Relaxed surfaces of SmTiGe (P4/nmm)

Miller indices refer to the conventional cell with roughly a = 4.1 Å, c = 7.8 Å. A slab's termination, or an adsorbate's site, needn't be the most stable one. Unless it was free, the lattice is the bulk crystal's, which may come from another functional.

A (001) slab (4 Ge, 4 Sm and 4 Ti atoms, net moment 2.4 μB), relaxed in r2SCAN:
12
Lattice="4.0808 0 0 0 4.0808 0 0 0 28.9084" pbc="T T F"
Sm 3.061 3.061 7.824
Ge 1.02 1.02 8.657
Ti 3.061 1.02 10.492
Ti 1.02 3.061 10.492
Ge 3.061 3.061 12.34
Sm 1.02 1.02 13.259
Sm 3.061 3.061 15.65
Ge 1.02 1.02 16.568
Ti 3.061 1.02 18.417
Ti 1.02 3.061 18.417
Ge 3.061 3.061 20.251
Sm 1.02 1.02 21.085
